Relaxed point defects in Mg10Sb2Te7 (Imm2)

Each is one defect in a periodic cell, named by the atoms that it adds and removes. Nearby atoms may have rearranged, and its site needn't be the most stable one. Unless it was free, the lattice is the bulk crystal's, which may come from another functional.

One Te vacancy (Mg30Sb6Te20, charge +2), relaxed in r2SCAN+rVV10:
56
Lattice="0 13.7368 0 -13.762 0 0 -6.881 6.8684 9.7849" pbc="T T T"
Mg -6.882 2.24 0.033
Mg -11.33 2.313 0.033
Mg -2.422 2.312 0.037
Mg -11.327 11.417 0.03
Mg -2.421 11.418 0.04
Mg -6.885 11.503 0.044
Mg -13.765 13.742 0.093
Te -11.435 4.623 1.568
Te -2.304 4.619 1.579
Te -11.437 9.117 1.581
Te -2.298 9.121 1.594
Sb -11.476 13.729 1.618
Sb -2.288 13.731 1.627
Te -6.875 4.565 1.711
Te -6.873 9.166 1.703
Te -6.89 13.743 1.66
Mg -13.747 3.834 2.708
Mg -13.744 9.953 2.682
Mg -9.204 13.746 3.234
Mg -4.573 13.747 3.227
Mg -9.271 4.531 3.325
Mg -4.477 4.518 3.326
Mg -9.263 9.214 3.323
Mg -4.483 9.226 3.325
Mg -13.762 13.734 3.268
Mg -6.874 6.866 3.372
Sb -9.208 6.873 4.831
Sb -4.529 6.872 4.812
Te -9.142 11.484 4.861
Te -4.625 11.492 4.868
Te -9.148 16.001 4.87
Te -4.616 15.993 4.878
Te -13.771 11.416 5.003
Te -13.766 16.044 4.998
Mg -6.865 6.875 6.445
Mg -6.887 11.496 6.47
Mg -6.885 15.993 6.465
Mg -16.224 11.476 6.567
Mg -11.307 11.463 6.562
Mg -16.212 15.985 6.576
Mg -11.312 15.993 6.573
Mg -13.759 13.732 6.671
Mg -16.7 6.861 6.981
Mg -10.842 6.853 6.972
Te -15.987 9.197 8.149
Te -6.886 13.747 8.117
Te -11.531 9.19 8.16
Te -6.876 9.176 8.189
Sb -16.045 13.724 8.186
Sb -11.466 13.723 8.17
Te -15.981 18.266 8.153
Te -11.534 18.262 8.175
Te -6.875 18.309 8.192
Mg -18.371 13.745 9.685
Mg -9.16 13.746 9.696
Mg -13.749 13.729 9.782

One Te vacancy (Mg30Sb6Te20, charge -2), loosely relaxed in r2SCAN+rVV10:
56
Lattice="0 13.7368 0 -13.762 0 0 -6.881 6.8684 9.7849" pbc="T T T"
Mg -13.695 0.137 0.081
Mg -2.373 2.374 0.079
Mg -11.355 6.123 0.054
Mg -2.371 11.469 0.064
Mg -11.344 3.05 0.23
Mg -11.337 11.519 0.165
Te -11.502 9.008 1.488
Sb -11.395 14.057 1.55
Te -2.261 9.136 1.592
Te -6.863 13.709 1.63
Sb -2.226 13.771 1.638
Te -6.947 4.471 1.715
Te -2.001 4.6 1.707
Te -6.915 9.095 1.656
Mg -4.405 4.56 3.206
Mg -13.708 9.092 3.191
Mg -4.526 13.749 3.22
Mg -13.65 13.82 3.245
Mg -9.199 13.818 3.249
Mg -10.232 4.545 3.321
Mg -13.159 4.551 3.251
Mg -9.36 9.146 3.258
Mg -4.511 9.123 3.267
Mg -6.999 6.725 3.352
Sb -9.303 6.846 4.831
Sb -4.655 6.83 4.843
Te -4.588 11.446 4.832
Te -9.156 11.476 4.81
Te -13.837 6.898 4.907
Te -13.706 11.439 4.891
Te -4.564 16.026 4.86
Te -9.098 16.095 4.867
Te -13.747 16.023 5.05
Mg -6.879 11.556 6.44
Mg -16.147 6.877 6.488
Mg -11.537 6.889 6.497
Mg -6.975 6.911 6.455
Mg -6.834 16.01 6.492
Mg -16.118 11.398 6.56
Mg -11.337 11.426 6.568
Mg -16.138 15.977 6.618
Mg -11.308 16.001 6.57
Mg -13.762 13.724 6.662
Te -11.48 18.329 8.149
Te -16.101 9.122 8.151
Te -11.492 9.149 8.179
Te -6.911 9.25 8.162
Sb -16.068 13.681 8.151
Sb -11.421 13.699 8.183
Te -6.809 13.753 8.151
Te -16.058 18.331 8.155
Te -6.855 18.371 8.231
Mg -13.817 9.109 9.722
Mg -13.762 13.591 9.749
Mg -13.77 18.312 9.744
Mg -9.115 13.673 9.759

One Te vacancy (Mg30Sb6Te20, charge +1, atomic moments summing to 0.2 μB), relaxed in r2SCAN+rVV10:
56
Lattice="0 13.7368 0 -13.762 0 0 -6.881 6.8684 9.7849" pbc="T T T"
Mg -6.881 2.241 0.026
Mg -11.299 2.344 0.022
Mg -2.442 2.315 0.032
Mg -6.89 11.5 0.049
Mg -11.371 11.404 0.125
Mg -2.416 11.408 0.083
Mg -13.761 13.583 0.192
Te -11.446 4.644 1.563
Te -2.274 4.613 1.577
Te -2.258 9.105 1.604
Sb -11.427 13.819 1.642
Sb -2.335 13.781 1.641
Te -6.871 4.56 1.719
Te -11.504 9.1 1.655
Te -6.875 9.162 1.704
Te -6.887 13.746 1.664
Mg -13.769 10.626 2.228
Mg -13.729 3.67 2.641
Mg -9.285 4.533 3.32
Mg -4.449 4.521 3.322
Mg -9.297 9.215 3.296
Mg -4.439 9.219 3.286
Mg -13.763 13.708 3.274
Mg -9.186 13.745 3.261
Mg -4.583 13.745 3.254
Mg -6.868 6.87 3.383
Sb -9.206 6.879 4.826
Sb -4.519 6.878 4.812
Te -9.115 11.469 4.876
Te -4.634 11.469 4.87
Te -9.15 16.008 4.885
Te -4.604 16 4.89
Te -13.748 11.415 4.994
Te -13.765 16.044 5.034
Mg -6.867 6.843 6.449
Mg -6.874 11.429 6.513
Mg -16.188 11.463 6.523
Mg -11.32 11.459 6.538
Mg -6.88 15.972 6.463
Mg -16.206 15.969 6.607
Mg -11.314 15.969 6.603
Mg -13.757 13.681 6.656
Mg -16.744 6.831 7.021
Mg -10.854 6.837 6.956
Te -15.971 9.184 8.119
Te -11.537 9.182 8.137
Te -6.88 13.72 8.108
Te -6.887 18.281 8.143
Te -6.873 9.106 8.231
Sb -16.057 13.69 8.187
Sb -11.464 13.692 8.191
Te -16.026 18.242 8.213
Te -11.532 18.255 8.188
Mg -18.374 13.804 9.712
Mg -9.149 13.768 9.713
Mg -13.762 13.731 9.778

One Te vacancy (Mg30Sb6Te20, charge -1, atomic moments summing to 0.2 μB), relaxed in r2SCAN+rVV10:
56
Lattice="0 13.7368 0 -13.762 0 0 -6.881 6.8684 9.7849" pbc="T T T"
Mg -13.71 0.105 0.088
Mg -2.369 2.369 0.064
Mg -11.363 6.361 0.099
Mg -11.344 11.492 0.126
Mg -2.378 11.467 0.077
Mg -11.374 2.868 0.257
Te -11.503 9.013 1.513
Te -2.257 9.135 1.602
Te -6.874 13.723 1.634
Sb -2.241 13.779 1.631
Sb -11.414 13.977 1.577
Te -7.008 4.489 1.725
Te -2.033 4.602 1.696
Te -6.918 9.105 1.669
Mg -9.934 4.568 3.127
Mg -13.231 4.56 3.161
Mg -4.42 4.56 3.244
Mg -13.724 9.076 3.208
Mg -13.685 13.799 3.245
Mg -4.537 13.751 3.212
Mg -9.348 9.143 3.279
Mg -4.507 9.134 3.27
Mg -9.194 13.804 3.256
Mg -6.975 6.761 3.366
Sb -9.309 6.814 4.825
Te -9.151 11.469 4.824
Te -4.586 11.453 4.826
Te -9.145 16.105 4.85
Te -13.793 6.841 4.888
Sb -4.641 6.844 4.856
Te -13.718 11.431 4.905
Te -4.588 16.02 4.864
Te -13.746 16.039 5.02
Mg -6.868 11.545 6.431
Mg -16.128 6.877 6.491
Mg -11.518 6.877 6.527
Mg -6.96 6.89 6.463
Mg -16.13 11.41 6.548
Mg -6.865 16.01 6.479
Mg -11.336 11.423 6.567
Mg -16.156 16.009 6.61
Mg -11.321 16.005 6.596
Mg -13.746 13.724 6.659
Sb -16.066 13.695 8.148
Te -16.124 9.147 8.167
Te -11.497 9.151 8.177
Te -6.866 9.258 8.186
Sb -11.425 13.695 8.188
Te -6.801 13.739 8.158
Te -16.047 18.34 8.156
Te -11.483 18.323 8.167
Te -6.866 18.354 8.227
Mg -13.82 9.108 9.725
Mg -13.763 13.62 9.758
Mg -9.115 13.692 9.76
Mg -13.768 18.321 9.763

One Te vacancy (Mg30Sb6Te20, charge -3, atomic moments summing to 0.2 μB), relaxed in r2SCAN+rVV10:
56
Lattice="0 13.7368 0 -13.762 0 0 -6.881 6.8684 9.7849" pbc="T T T"
Mg -2.385 2.385 0.035
Mg -13.667 0.153 0.082
Mg -2.375 11.481 0.062
Mg -11.346 11.524 0.163
Mg -11.437 6.145 0.303
Mg -11.051 3.075 0.559
Te -11.517 9.069 1.519
Te -2.282 9.144 1.594
Te -6.861 13.707 1.635
Sb -2.228 13.791 1.621
Sb -11.39 14.001 1.572
Te -6.823 4.461 1.689
Te -2.061 4.613 1.666
Te -6.917 9.089 1.665
Mg -13.093 4.652 3.004
Mg -10.117 4.394 3.093
Mg -4.381 4.561 3.222
Mg -13.731 9.111 3.207
Mg -13.655 13.84 3.25
Mg -4.512 13.757 3.225
Mg -6.998 6.688 3.334
Mg -9.367 9.13 3.276
Mg -4.521 9.117 3.29
Mg -9.196 13.828 3.27
Sb -9.353 6.748 4.738
Te -9.156 11.465 4.829
Te -4.591 11.453 4.844
Sb -4.684 6.827 4.872
Te -13.859 6.89 4.878
Te -13.751 11.46 4.907
Te -4.539 16.02 4.886
Te -9.044 16.087 4.896
Te -13.714 16.102 4.967
Mg -7.054 6.913 6.436
Mg -16.145 6.862 6.482
Mg -11.554 6.879 6.453
Mg -6.882 11.55 6.472
Mg -11.315 16.033 6.511
Mg -6.812 15.98 6.529
Mg -16.138 11.401 6.611
Mg -11.374 11.453 6.553
Mg -16.093 15.928 6.625
Mg -13.834 13.804 6.659
Te -11.515 9.145 8.135
Te -6.921 9.234 8.147
Sb -11.444 13.741 8.137
Te -16.058 18.306 8.149
Te -11.489 18.337 8.142
Te -16.127 9.094 8.16
Sb -16.13 13.648 8.242
Te -6.808 13.742 8.182
Te -6.872 18.374 8.225
Mg -13.836 9.102 9.712
Mg -13.759 13.58 9.737
Mg -9.146 13.686 9.733
Mg -13.776 18.305 9.749

One Sb vacancy (Mg30Sb5Te21, charge +3), relaxed in r2SCAN+rVV10:
56
Lattice="0 13.7368 0 -13.762 0 0 -6.881 6.8684 9.7849" pbc="T T T"
Mg -2.487 2.439 0.029
Mg -6.917 6.869 0.012
Mg -2.296 6.877 0.003
Mg -2.485 11.302 0.027
Mg -11.437 6.866 0.11
Sb -2.462 13.74 1.462
Te -2.273 4.62 1.64
Te -2.263 9.125 1.648
Te -6.819 13.734 1.56
Te -11.513 4.555 1.726
Te -6.872 4.554 1.689
Te -11.501 9.164 1.736
Te -6.875 9.182 1.688
Mg -13.833 4.629 3.276
Mg -9.215 4.582 3.306
Mg -4.484 4.553 3.312
Mg -13.821 9.097 3.283
Mg -9.209 9.142 3.324
Mg -4.485 9.178 3.304
Mg -4.613 13.735 3.316
Mg -6.846 6.865 3.355
Mg -14.446 13.732 3.496
Mg -8.619 13.729 3.592
Sb -4.54 6.868 4.847
Te -13.734 6.861 4.915
Sb -9.136 6.854 4.898
Te -9.146 11.429 4.912
Te -13.721 11.479 4.922
Te -4.588 11.455 4.907
Te -13.746 15.99 4.919
Te -9.158 16.034 4.897
Te -4.594 16.011 4.908
Mg -16.069 6.862 6.424
Mg -6.801 6.876 6.409
Mg -11.414 6.864 6.47
Mg -6.866 11.562 6.483
Mg -6.877 15.926 6.476
Mg -16.103 11.428 6.564
Mg -11.336 11.491 6.633
Mg -16.123 16.02 6.577
Mg -11.346 15.973 6.623
Mg -13.739 13.735 6.738
Te -15.959 9.095 8.119
Te -11.499 9.145 8.08
Te -11.495 18.317 8.076
Te -15.97 18.362 8.116
Te -6.894 9.167 8.201
Sb -16.105 13.717 8.181
Sb -11.468 13.733 8.238
Te -6.841 13.746 8.22
Te -6.89 18.322 8.201
Mg -18.228 9.912 9.302
Mg -18.235 17.593 9.342
Mg -7.177 6.874 9.701
Mg -13.704 18.287 9.741
Mg -13.702 9.183 9.751

One Sb vacancy (Mg30Sb5Te21, charge -3), relaxed in r2SCAN+rVV10:
56
Lattice="0 13.7368 0 -13.762 0 0 -6.881 6.8684 9.7849" pbc="T T T"
Mg -13.462 0.046 0.018
Mg -2.333 2.208 0.047
Mg -11.444 6.829 0.035
Mg -6.969 11.627 0.006
Mg -2.392 11.553 0.027
Mg -10.879 1.469 0.458
Mg -11.117 12.313 0.991
Te -11.515 4.338 1.465
Te -11.551 9.304 1.477
Te -2.299 4.597 1.58
Te -2.314 9.168 1.576
Te -6.898 4.58 1.671
Te -6.912 9.198 1.666
Sb -2.029 13.737 1.715
Te -6.714 13.781 1.754
Mg -13.15 13.173 2.935
Mg -9.44 13.756 2.901
Mg -13.728 4.52 3.143
Mg -9.387 4.514 3.246
Mg -13.752 9.097 3.157
Mg -9.408 9.253 3.247
Mg -4.334 13.803 3.223
Mg -4.489 4.608 3.324
Mg -4.502 9.193 3.323
Mg -6.961 6.891 3.357
Sb -9.347 6.883 4.734
Te -13.839 6.794 4.828
Te -9.157 11.537 4.819
Te -9.184 15.959 4.819
Sb -4.688 6.901 4.915
Te -4.627 11.509 4.874
Te -13.75 15.984 4.894
Te -4.56 16.063 4.926
Te -13.827 11.247 5.077
Mg -11.529 6.84 6.476
Mg -16.139 6.854 6.532
Mg -7.109 6.907 6.468
Mg -6.949 11.479 6.483
Mg -13.793 13.689 6.512
Mg -11.394 16.064 6.527
Mg -6.915 16.051 6.481
Mg -16.239 11.436 6.632
Mg -11.332 11.366 6.551
Mg -16.114 16.191 6.674
Te -15.994 9.14 8.127
Te -7.021 9.209 8.076
Sb -11.48 13.722 8.085
Sb -16.062 13.792 8.141
Te -7.074 18.34 8.074
Te -11.477 9.086 8.166
Te -6.872 13.761 8.153
Te -11.576 18.336 8.165
Te -16.227 18.461 8.364
Mg -9.211 13.75 9.717
Mg -13.753 13.756 9.715
Mg -13.761 9.047 9.762

One Sb vacancy (Mg30Sb5Te21, charge -1), relaxed in r2SCAN+rVV10:
56
Lattice="0 13.7368 0 -13.762 0 0 -6.881 6.8684 9.7849" pbc="T T T"
Mg -11.433 6.945 0.005
Mg -6.908 11.557 0.037
Mg -6.948 2.126 0.052
Mg -2.353 2.244 0.135
Mg -2.296 11.489 0.106
Mg -11.291 12.217 0.34
Te -11.502 4.401 1.424
Te -11.498 9.417 1.506
Te -2.254 4.617 1.6
Te -2.257 9.138 1.628
Te -6.875 4.55 1.657
Te -6.903 9.157 1.687
Te -7.088 13.703 1.82
Sb -1.953 13.718 1.805
Mg -12.995 13.526 3.124
Mg -9.344 4.47 3.207
Mg -13.695 4.555 3.16
Mg -13.702 9.122 3.199
Mg -4.5 13.77 3.165
Mg -4.467 4.595 3.305
Mg -9.364 9.15 3.282
Mg -4.49 9.163 3.31
Mg -6.922 6.843 3.358
Mg -9.863 13.548 3.359
Te -13.727 6.824 4.838
Sb -9.29 6.781 4.776
Te -4.591 11.5 4.833
Te -9.193 15.952 4.831
Sb -4.637 6.878 4.909
Te -13.711 16.027 4.926
Te -4.581 16.027 4.863
Te -13.743 11.342 5.031
Te -9.177 11.35 4.967
Mg -16.059 6.845 6.443
Mg -7.011 6.848 6.448
Mg -6.865 11.586 6.446
Mg -6.9 16.037 6.441
Mg -11.459 6.823 6.535
Mg -16.177 11.447 6.579
Mg -13.755 13.726 6.566
Mg -16.141 16.107 6.614
Mg -11.361 16.084 6.595
Mg -11.375 11.318 6.683
Te -7.05 9.254 8.032
Te -16.007 9.112 8.093
Sb -11.453 13.724 8.118
Sb -16.051 13.762 8.144
Te -6.858 13.805 8.153
Te -6.882 18.314 8.191
Te -16.09 18.428 8.245
Te -11.512 9.024 8.287
Te -11.476 18.343 8.257
Mg -18.334 8.809 9.598
Mg -20.567 6.979 9.726
Mg -13.738 13.736 9.727
Mg -9.191 13.76 9.73

One Sb vacancy (Mg30Sb5Te21, charge -2, atomic moments summing to 0.2 μB), relaxed in r2SCAN+rVV10:
56
Lattice="0 13.7368 0 -13.762 0 0 -6.881 6.8684 9.7849" pbc="T T T"
Mg -6.909 2.146 0.027
Mg -11.435 6.967 0.031
Mg -13.621 13.681 0.018
Mg -2.325 2.199 0.123
Mg -2.383 11.5 0.053
Mg -11.019 12.516 0.756
Te -11.503 4.413 1.435
Te -11.516 9.449 1.493
Te -2.27 4.598 1.59
Te -2.284 9.145 1.603
Te -6.879 4.567 1.659
Te -6.905 9.183 1.681
Te -6.961 13.726 1.788
Sb -2.026 13.691 1.779
Mg -13.031 13.417 3.041
Mg -9.354 4.49 3.221
Mg -13.706 4.555 3.156
Mg -13.713 9.129 3.169
Mg -9.701 13.551 3.204
Mg -4.473 13.772 3.15
Mg -4.474 4.593 3.316
Mg -9.389 9.203 3.264
Mg -4.489 9.174 3.319
Mg -6.931 6.873 3.359
Te -13.771 6.83 4.83
Sb -9.311 6.83 4.753
Te -9.211 15.932 4.793
Sb -4.651 6.882 4.912
Te -4.591 11.499 4.854
Te -13.727 15.991 4.878
Te -4.587 16.022 4.872
Te -13.749 11.32 5.044
Te -9.133 11.393 4.967
Mg -6.925 16.02 6.432
Mg -16.085 6.83 6.49
Mg -11.484 6.843 6.507
Mg -7.044 6.844 6.459
Mg -6.848 11.507 6.505
Mg -11.382 16.076 6.549
Mg -11.351 11.346 6.646
Mg -16.177 11.435 6.59
Mg -13.769 13.718 6.55
Mg -16.141 16.12 6.617
Te -15.992 9.122 8.104
Te -6.973 9.191 8.104
Sb -11.462 13.737 8.11
Sb -16.056 13.765 8.143
Te -7.034 18.291 8.101
Te -11.479 9.055 8.249
Te -6.857 13.781 8.155
Te -11.554 18.339 8.196
Te -16.185 18.411 8.274
Mg -18.242 8.689 9.743
Mg -13.744 13.755 9.726
Mg -9.193 13.751 9.726
Mg -13.853 18.452 9.781

One Sb vacancy (Mg30Sb5Te21, charge -4, atomic moments summing to 0.2 μB), relaxed in r2SCAN+rVV10:
56
Lattice="0 13.7368 0 -13.762 0 0 -6.881 6.8684 9.7849" pbc="T T T"
Mg -6.957 2.131 0
Mg -11.439 6.807 0.006
Mg -7.034 11.655 0.022
Mg -13.368 13.662 0.026
Mg -2.335 2.154 0.068
Mg -2.406 11.597 0.062
Mg -10.901 1.442 0.739
Mg -10.98 12.215 0.927
Te -11.564 9.255 1.431
Te -11.536 4.398 1.492
Te -2.329 9.157 1.544
Te -2.31 4.596 1.562
Te -6.926 9.192 1.64
Te -6.919 4.581 1.657
Sb -1.91 13.734 1.77
Te -6.767 13.764 1.81
Mg -12.753 13.481 2.938
Mg -9.593 13.763 3.036
Mg -13.759 9.139 3.125
Mg -4.303 13.76 3.15
Mg -13.75 4.581 3.151
Mg -9.426 9.285 3.206
Mg -9.398 4.501 3.259
Mg -4.503 4.593 3.308
Mg -6.984 6.893 3.336
Mg -4.508 9.179 3.305
Sb -9.376 6.91 4.705
Te -13.85 6.863 4.828
Sb -4.709 6.886 4.898
Te -9.129 11.496 4.87
Te -4.592 11.481 4.866
Te -9.152 16.002 4.901
Te -4.565 16.028 4.882
Te -13.793 11.294 4.998
Te -13.774 16.122 4.969
Mg -7.145 6.913 6.447
Mg -13.792 13.719 6.416
Mg -16.152 6.874 6.526
Mg -11.537 6.872 6.486
Mg -11.364 11.365 6.526
Mg -6.895 11.405 6.497
Mg -6.875 16.037 6.496
Mg -16.161 11.343 6.606
Mg -11.398 16.115 6.56
Mg -16.127 16.162 6.633
Te -7.154 18.345 8.027
Te -7.006 9.149 8.116
Sb -16.066 13.744 8.079
Sb -11.503 13.73 8.057
Te -6.871 13.72 8.133
Te -16.107 9.093 8.205
Te -11.519 9.104 8.201
Te -11.604 18.386 8.21
Te -16.215 18.417 8.269
Mg -13.78 13.748 9.672
Mg -9.229 13.736 9.677

One interstitial Te atom (Mg30Sb6Te22, charge -2), relaxed in r2SCAN+rVV10:
58
Lattice="0 13.7368 0 -13.762 0 0 -6.881 6.8684 9.7849" pbc="T T T"
Mg -2.462 2.269 0.029
Mg -11.445 2.353 0.011
Mg -2.433 11.412 0.019
Mg -11.221 11.522 0.109
Mg -13.736 13.736 0.139
Te -11.494 4.625 1.599
Te -2.303 4.566 1.62
Te -6.506 8.947 1.553
Te -11.703 9.053 1.579
Te -2.279 9.13 1.604
Te -8.95 11.413 1.607
Sb -2.333 13.699 1.584
Te -6.645 14.16 1.57
Te -6.883 4.542 1.727
Sb -11.565 13.961 1.698
Mg -13.765 4.631 3.2
Mg -13.819 9.12 3.213
Mg -9.256 9.292 3.221
Mg -9.062 13.637 3.162
Mg -13.837 13.82 3.211
Mg -4.534 13.782 3.239
Mg -9.287 4.562 3.315
Mg -6.861 6.93 3.309
Mg -4.433 9.08 3.34
Mg -4.492 4.551 3.373
Sb -9.207 6.925 4.784
Te -4.622 11.461 4.836
Sb -4.652 6.833 4.95
Te -13.751 6.89 4.859
Te -13.775 11.483 4.913
Te -9.156 15.985 4.856
Te -4.636 15.986 4.927
Te -13.783 16.071 4.952
Te -9.085 11.477 5.177
Mg -11.424 6.863 6.435
Mg -16.088 7 6.36
Mg -6.982 6.832 6.477
Mg -16.184 11.499 6.524
Mg -6.924 16.001 6.509
Mg -11.365 11.464 6.575
Mg -6.805 11.494 6.58
Mg -13.762 13.761 6.642
Mg -16.174 16.041 6.569
Mg -11.361 16.049 6.553
Te -16.089 18.45 7.774
Te -11.503 9.145 8.049
Te -16.081 9.209 8.092
Sb -11.454 13.742 8.117
Te -11.529 18.355 8.108
Te -6.947 9.142 8.183
Sb -16.052 13.744 8.173
Te -6.893 13.758 8.182
Te -6.909 18.302 8.216
Mg -13.758 9.326 9.619
Mg -13.873 18.663 9.639
Mg -13.705 13.632 9.757
Mg -9.218 13.722 9.767
Mg -18.361 13.757 9.758

One interstitial Te atom (Mg30Sb6Te22, charge -1, atomic moments summing to 0.5 μB), relaxed in r2SCAN+rVV10:
58
Lattice="0 13.7368 0 -13.762 0 0 -6.881 6.8684 9.7849" pbc="T T T"
Mg -2.476 11.444 0.007
Mg -2.358 2.271 0.072
Mg -13.685 13.673 0.113
Te -11.749 8.946 1.532
Te -11.489 4.507 1.609
Te -2.298 4.589 1.619
Te -6.756 9.172 1.603
Te -2.342 9.155 1.58
Te -9.208 11.559 1.608
Sb -2.226 13.693 1.618
Te -6.606 14.102 1.633
Te -6.927 4.65 1.687
Sb -11.431 13.8 1.658
Mg -13.773 4.609 3.2
Mg -13.874 9.101 3.188
Mg -13.717 13.672 3.234
Mg -9.298 4.596 3.331
Mg -4.534 4.617 3.307
Mg -6.939 7.013 3.31
Mg -4.513 9.19 3.294
Mg -9.425 9.337 3.263
Mg -8.924 13.688 3.342
Mg -4.439 13.799 3.262
Te -13.759 6.876 4.838
Sb -9.255 6.962 4.803
Sb -4.675 6.911 4.872
Te -4.577 11.493 4.867
Te -13.718 16 4.888
Te -9.155 16.035 4.9
Te -4.635 16.048 4.866
Te -13.695 11.402 4.964
Te -9.044 11.467 5.213
Mg -16.109 6.979 6.318
Mg -6.983 6.879 6.446
Mg -11.467 6.892 6.464
Mg -16.142 16.02 6.451
Mg -6.881 15.965 6.486
Mg -16.135 11.462 6.551
Mg -6.749 11.467 6.614
Mg -13.756 13.728 6.638
Mg -11.375 16.08 6.591
Mg -11.317 11.483 6.675
Te -16.097 18.399 7.734
Te -11.424 9.145 8.122
Te -15.964 9.157 8.091
Sb -16.08 13.769 8.118
Te -11.602 18.39 8.137
Te -6.842 9.12 8.225
Te -6.891 13.746 8.175
Sb -11.491 13.797 8.183
Te -6.967 18.306 8.15
Mg -13.681 9.32 9.692
Mg -18.356 13.617 9.74
Mg -18.224 18.152 9.675
Mg -13.963 18.688 9.665
Mg -18.177 9.131 9.776
Mg -9.209 13.731 9.762
Mg -13.792 13.795 9.753

One interstitial Sb atom (Mg30Sb7Te21, charge +1), relaxed in r2SCAN+rVV10:
58
Lattice="0 13.7368 0 -13.762 0 0 -6.881 6.8684 9.7849" pbc="T T T"
Mg -0.125 0.108 0.025
Mg -6.931 2.289 0.026
Mg -6.922 11.566 0.114
Mg -11.46 2.333 0.213
Mg -11.531 11.438 0.244
Sb -2.615 13.67 1.269
Te -2.232 4.749 1.559
Te -11.443 9.086 1.648
Te -2.116 9.224 1.641
Te -6.846 4.618 1.696
Te -11.458 4.671 1.666
Te -6.822 9.166 1.651
Te -7.015 13.823 1.762
Sb -11.864 13.79 1.983
Mg -14.507 12.288 2.911
Mg -13.763 4.471 3.238
Sb -14.256 15.059 3.229
Mg -9.244 4.649 3.345
Mg -4.418 4.674 3.267
Mg -13.648 8.864 3.312
Mg -9.209 9.184 3.305
Mg -4.428 9.227 3.26
Mg -4.638 13.808 3.272
Mg -6.857 6.899 3.389
Mg -9.309 13.829 3.402
Te -4.314 16.106 4.836
Sb -9.15 6.933 4.945
Sb -4.522 6.958 4.866
Te -9.118 11.476 4.867
Te -4.551 11.514 4.853
Te -8.995 16.118 4.942
Te -13.804 6.742 4.981
Te -13.786 11.011 5.183
Te -13.471 16.691 5.649
Mg -13.711 13.871 6.224
Mg -6.833 11.612 6.45
Mg -6.624 16.044 6.398
Mg -11.456 6.84 6.514
Mg -6.812 7.035 6.465
Mg -16.1 6.897 6.586
Mg -11.285 11.345 6.593
Mg -16.207 11.376 6.694
Mg -11.038 16.052 6.816
Mg -16.069 16.223 6.819
Sb -11.434 13.658 8.068
Sb -15.929 13.76 8.054
Te -6.777 13.849 8.117
Te -6.774 18.406 8.141
Te -11.554 9.101 8.184
Te -6.876 9.294 8.233
Te -16.148 9.109 8.309
Te -11.52 18.388 8.288
Te -16.163 18.499 8.427
Mg -9.147 13.833 9.644
Mg -9.17 18.172 9.625
Mg -18.192 13.738 9.677
Mg -13.689 13.738 9.673
Mg -9.308 9.355 9.777

One interstitial Sb atom (Mg30Sb7Te21, charge +3), relaxed in r2SCAN+rVV10:
58
Lattice="0 13.7368 0 -13.762 0 0 -6.881 6.8684 9.7849" pbc="T T T"
Mg -11.329 6.892 0.031
Mg -2.433 6.897 0.029
Mg -13.785 13.73 0.046
Mg -2.547 2.326 0.147
Mg -2.525 11.439 0.108
Mg -11.268 11.459 0.075
Mg -11.239 2.342 0.151
Te -6.856 4.604 1.479
Te -11.473 9.169 1.631
Te -6.849 9.277 1.595
Sb -2.316 13.746 1.627
Sb -11.488 13.759 1.612
Te -6.894 13.8 1.595
Te -2.304 4.647 1.687
Te -11.454 4.652 1.704
Te -2.277 9.149 1.659
Mg -6.879 6.882 3.003
Mg -9.147 4.417 3.145
Mg -4.594 4.397 3.164
Mg -13.745 9.202 3.222
Mg -4.487 9.343 3.221
Mg -9.245 9.359 3.17
Mg -13.778 13.787 3.205
Mg -9.2 13.823 3.181
Mg -4.603 13.808 3.206
Mg -13.763 4.675 3.262
Sb -9.103 6.925 4.85
Te -13.769 6.95 4.87
Sb -4.705 6.89 4.901
Te -13.774 11.491 4.909
Te -4.632 11.542 4.915
Te -9.133 11.55 4.873
Te -13.765 16.096 4.893
Te -9.045 16.073 4.918
Te -4.712 16.055 4.944
Sb -6.893 8.686 5.606
Mg -6.927 5.426 5.948
Mg -16.013 6.959 6.526
Mg -11.524 6.952 6.524
Mg -16.134 11.528 6.547
Mg -11.389 11.512 6.509
Mg -6.897 11.766 6.543
Mg -16.148 16.109 6.513
Mg -11.372 16.128 6.486
Mg -13.757 13.801 6.563
Mg -6.888 15.781 6.665
Sb -11.413 13.827 8.037
Te -16.074 9.226 8.083
Te -11.462 9.227 8.073
Sb -16.062 13.83 8.092
Te -16.05 18.403 8.061
Te -11.479 18.4 8.068
Te -6.895 9.389 8.381
Te -6.883 13.715 8.423
Te -6.908 18.088 8.41
Mg -13.767 9.057 9.59
Mg -13.721 13.864 9.578
Mg -13.769 18.501 9.625

One interstitial Sb atom (Mg30Sb7Te21, charge -1), loosely relaxed in r2SCAN+rVV10:
58
Lattice="0 13.7368 0 -13.762 0 0 -6.881 6.8684 9.7849" pbc="T T T"
Mg -11.385 11.378 0.001
Mg -11.356 2.339 0.061
Mg -2.414 2.306 0.108
Mg -13.743 13.796 0.144
Mg -2.209 11.358 0.285
Sb -11.346 13.678 1.508
Te -11.537 4.615 1.614
Te -6.946 4.584 1.626
Te -2.292 4.643 1.582
Te -11.494 9.111 1.586
Te -6.89 9.172 1.641
Te -6.914 13.686 1.598
Te -2.263 9.013 1.665
Sb -2.275 13.714 1.725
Mg -4.52 4.592 3.239
Mg -13.735 9.045 3.234
Mg -13.472 13.206 3.195
Mg -13.774 4.397 3.348
Mg -9.333 4.57 3.304
Mg -6.926 6.859 3.344
Mg -9.292 9.16 3.282
Mg -4.516 9.18 3.305
Mg -9.184 13.712 3.252
Mg -4.636 13.773 3.252
Sb -14.688 15.488 3.97
Te -4.816 16.075 4.833
Te -13.796 6.865 4.87
Sb -9.217 6.87 4.893
Sb -4.634 6.874 4.871
Te -9.132 11.435 4.878
Te -4.581 11.479 4.872
Te -9.147 16 4.857
Te -13.708 11.181 5.042
Te -13.227 17.05 6.034
Mg -16.203 16.103 6.349
Mg -13.682 14.2 6.366
Mg -11.505 6.767 6.507
Mg -16.101 6.922 6.466
Mg -6.917 6.889 6.49
Mg -6.853 11.514 6.475
Mg -6.946 15.996 6.508
Mg -11.345 11.336 6.593
Mg -16.099 11.524 6.572
Mg -10.916 16.079 6.976
Sb -16.018 13.856 8.037
Te -16.049 9.189 8.124
Sb -11.476 13.633 8.105
Te -16.165 18.369 8.072
Te -11.483 9.057 8.179
Te -6.899 9.192 8.22
Te -6.861 13.745 8.158
Te -6.907 18.326 8.227
Te -11.274 18.493 8.481
Mg -13.828 18.317 9.61
Mg -13.785 9.091 9.745
Mg -18.237 13.725 9.699
Mg -13.781 13.744 9.656
Mg -9.22 13.693 9.689
